Relaxed structures from a DFT study of N on Te's site beside a vacancy of Te in the same plane in free-standing monolayer 2H-MoTe2

They can include metastable forms and reference structures, such as a clean host or a free molecule. Learned potentials proposed many of the starting structures, and made any amorphous part.

A slab (Mo36NTe70, charge -2, net moment 1 μB), relaxed in rev-vdW-DF2:
107
Lattice="21.2289 0 0 -10.6145 18.3848 0 0 0 20" pbc="T T F"
Te 0.042 1.983 7.875
Te -1.779 5.043 8.153
Te 17.711 2.039 8.295
Te 0.006 8.17 8.349
Te 3.548 2.053 8.351
Te 1.695 5.109 8.379
Te 15.959 5.142 8.413
Te -3.54 8.156 8.383
Te -1.761 11.258 8.433
Te -7.066 14.282 8.45
Te 10.608 14.268 8.448
Te -8.852 17.332 8.382
Te 8.857 17.346 8.384
Te -5.294 17.361 8.421
Te 5.32 17.366 8.444
Te 7.076 2.052 8.474
Te 10.625 2.054 8.499
Te 14.183 2.059 8.466
Te 5.274 5.119 8.464
Te 8.833 5.108 8.519
Te 12.387 5.109 8.489
Te 3.52 8.149 8.479
Te 7.057 8.161 8.522
Te 10.606 8.161 8.519
Te 14.15 8.164 8.471
Te -5.303 11.225 8.461
Te 1.776 11.232 8.475
Te 5.3 11.22 8.51
Te 8.831 11.217 8.514
Te 12.382 11.221 8.495
Te -3.529 14.309 8.462
Te 0.016 14.313 8.474
Te 3.548 14.3 8.5
Te 7.071 14.288 8.482
Te -1.754 17.376 8.479
Te 1.785 17.375 8.486
Mo -1.525 2.958 9.913
Mo 1.549 2.911 10.018
Mo -0.002 0.249 10.052
Mo -3.342 6.091 10.103
Mo -0.239 6.122 10.068
Mo 3.525 0.021 10.175
Mo 17.734 0.066 10.18
Mo 5.261 3.071 10.241
Mo 16.03 3.102 10.192
Mo 3.465 6.086 10.248
Mo -5.277 9.16 10.247
Mo -1.757 9.167 10.181
Mo 1.721 9.155 10.248
Mo 8.867 15.321 10.248
Mo 12.373 15.296 10.233
Mo 10.629 0.008 10.296
Mo 14.194 0.012 10.272
Mo 8.837 3.055 10.306
Mo 12.417 3.071 10.292
Mo 7.033 6.11 10.314
Mo 10.624 6.116 10.321
Mo 14.187 6.125 10.266
Mo 5.27 9.174 10.316
Mo 8.834 9.18 10.329
Mo 12.397 9.182 10.305
Mo 3.531 12.249 10.305
Mo -7.061 12.253 10.279
Mo -3.53 12.255 10.257
Mo -0.001 12.258 10.267
Mo 7.067 12.26 10.314
Mo 10.613 12.256 10.298
Mo -5.312 15.334 10.255
Mo -1.762 15.325 10.278
Mo 1.776 15.332 10.295
Mo 5.328 15.348 10.287
Mo -3.556 18.382 10.266
N -0.031 2.049 10.865
Te 17.994 2.222 11.911
Te 1.444 4.943 11.88
Te -8.941 17.473 11.936
Te 3.341 2.079 11.953
Te 14.281 2.087 12.042
Te 16.126 5.124 11.982
Te -0.093 8.028 12.007
Te -3.437 8.056 12.004
Te -1.768 11.18 12.037
Te -5.374 17.398 12.043
Te 8.942 17.509 11.958
Te 7.009 2.041 12.074
Te 10.637 2.05 12.102
Te 5.202 5.073 12.083
Te 8.825 5.094 12.115
Te 12.443 5.102 12.106
Te 3.45 8.103 12.079
Te 7.04 8.151 12.125
Te 10.628 8.162 12.124
Te 14.206 8.151 12.085
Te -5.277 11.201 12.066
Te 1.737 11.188 12.077
Te 5.288 11.226 12.12
Te 8.845 11.242 12.119
Te 12.401 11.24 12.099
Te -7.086 14.326 12.066
Te -3.548 14.301 12.067
Te 0 14.293 12.087
Te 3.555 14.316 12.096
Te 7.107 14.346 12.092
Te 10.622 14.332 12.078
Te -1.782 17.372 12.083
Te 1.809 17.388 12.093
Te 5.406 17.442 12.055
